Relaxed structures from a DFT study of Ni at the Σ5 (210)[001] symmetric tilt grain boundary in fcc Rh

They can include metastable forms and reference structures, such as a clean host or a free molecule. Learned potentials proposed many of the starting structures, and made any amorphous part.

A slab (NiRh149, net moment 11.5 μB), relaxed in r2SCAN with the first 25 atoms held:
150
Lattice="9.5015 -4.2492 0 0 8.4984 0 0 0 37.74" pbc="T T F"
Rh 8.548 -3.457 17.471
Rh 2.847 0.792 17.471
Rh 6.647 0.792 17.471
Rh 0.946 5.041 17.471
Rh 4.747 5.041 17.471
Rh 6.647 -1.758 18.122
Rh 0.947 2.491 18.122
Rh 4.747 2.491 18.122
Rh 8.548 2.491 18.122
Rh 2.847 6.74 18.122
Rh 0.947 0.028 19.313
Rh 4.747 0.028 19.313
Rh 8.548 0.028 19.313
Rh 2.847 4.278 19.313
Rh 6.647 4.278 19.313
Rh 6.647 -1.56 20.485
Rh 0.947 2.688 20.485
Rh 4.747 2.688 20.485
Rh 8.548 2.688 20.485
Rh 2.847 6.938 20.485
Rh 8.548 -3.306 21.118
Rh 2.847 0.943 21.118
Rh 6.647 0.943 21.118
Rh 0.946 5.192 21.118
Rh 4.747 5.192 21.118
Rh 6.653 -0.078 6.495
Rh 2.811 -0.039 6.502
Rh 0.945 4.128 6.495
Rh 4.739 4.171 6.495
Rh 8.581 4.209 6.502
Rh 6.644 -2.635 7.261
Ni 0.944 1.598 7.32
Rh 4.747 1.614 7.261
Rh 8.555 1.614 7.251
Rh 2.836 5.864 7.251
Rh 8.563 -0.975 8.009
Rh 4.733 -0.948 8.002
Rh 2.828 3.274 8.009
Rh 6.657 3.302 8.003
Rh 0.945 7.551 8.031
Rh 8.551 -3.457 8.93
Rh 2.84 0.792 8.93
Rh 6.651 0.783 8.921
Rh 0.945 5.035 8.918
Rh 4.74 5.033 8.921
Rh 6.64 -1.758 9.773
Rh 0.945 2.489 9.771
Rh 4.751 2.491 9.774
Rh 8.545 2.494 9.776
Rh 2.847 6.743 9.776
Rh 0.945 -0.07 10.598
Rh 4.748 -0.071 10.598
Rh 8.548 -0.074 10.593
Rh 2.845 4.175 10.593
Rh 6.644 4.178 10.598
Rh 8.547 -2.621 11.461
Rh 2.845 1.629 11.461
Rh 6.648 1.625 11.46
Rh 0.945 5.875 11.46
Rh 4.744 5.874 11.461
Rh 2.847 -0.929 12.317
Rh 6.644 -0.931 12.311
Rh 0.946 3.322 12.324
Rh 4.75 3.319 12.312
Rh 8.546 3.32 12.317
Rh 0.946 0.764 13.129
Rh 4.747 0.762 13.128
Rh 8.545 0.761 13.126
Rh 2.848 5.01 13.126
Rh 6.646 5.011 13.128
Rh 4.747 -1.781 14.019
Rh 8.546 -1.78 14.018
Rh 2.848 2.469 14.018
Rh 6.647 2.469 14.019
Rh 0.946 6.719 14.016
Rh 2.847 -0.082 14.872
Rh 6.648 -0.082 14.873
Rh 0.947 4.166 14.869
Rh 4.747 4.167 14.873
Rh 8.548 4.168 14.872
Rh 6.647 -2.648 15.671
Rh 0.946 1.601 15.673
Rh 4.747 1.601 15.671
Rh 8.547 1.601 15.67
Rh 2.846 5.851 15.67
Rh 4.747 -0.913 16.567
Rh 8.548 -0.912 16.568
Rh 2.847 3.337 16.567
Rh 6.648 3.337 16.567
Rh 0.947 7.585 16.567
Rh 4.747 -0.757 22.038
Rh 8.548 -0.757 22.038
Rh 2.847 3.492 22.038
Rh 6.648 3.492 22.038
Rh 0.947 7.742 22.038
Rh 6.648 -2.474 22.91
Rh 0.947 1.775 22.911
Rh 4.747 1.775 22.91
Rh 8.548 1.775 22.91
Rh 2.847 6.025 22.91
Rh 2.847 0.09 23.712
Rh 6.648 0.09 23.712
Rh 0.947 4.339 23.712
Rh 4.747 4.339 23.712
Rh 8.548 4.339 23.712
Rh 4.747 -1.618 24.595
Rh 8.547 -1.618 24.595
Rh 2.846 2.631 24.595
Rh 6.647 2.631 24.595
Rh 0.946 6.881 24.595
Rh 0.947 0.937 25.454
Rh 4.747 0.937 25.454
Rh 8.548 0.937 25.454
Rh 2.847 5.186 25.454
Rh 6.648 5.186 25.454
Rh 2.846 -0.752 26.271
Rh 6.647 -0.752 26.271
Rh 0.946 3.498 26.271
Rh 4.746 3.498 26.271
Rh 8.547 3.498 26.271
Rh 8.547 -2.447 27.142
Rh 2.846 1.802 27.142
Rh 6.647 1.802 27.142
Rh 0.946 6.052 27.142
Rh 4.747 6.052 27.142
Rh 0.945 0.113 27.977
Rh 4.746 0.113 27.977
Rh 8.547 0.113 27.977
Rh 2.846 4.362 27.977
Rh 6.646 4.362 27.977
Rh 6.646 -1.592 28.814
Rh 0.946 2.657 28.814
Rh 4.746 2.657 28.814
Rh 8.547 2.657 28.814
Rh 2.846 6.906 28.814
Rh 8.546 -3.331 29.726
Rh 2.845 0.918 29.727
Rh 6.646 0.918 29.727
Rh 0.945 5.167 29.727
Rh 4.745 5.168 29.727
Rh 4.746 -0.764 30.489
Rh 8.547 -0.764 30.489
Rh 2.846 3.486 30.489
Rh 6.646 3.486 30.489
Rh 0.946 7.735 30.489
Rh 6.647 -2.457 31.247
Rh 0.946 1.792 31.247
Rh 4.747 1.792 31.247
Rh 8.547 1.792 31.247
Rh 2.846 6.042 31.247
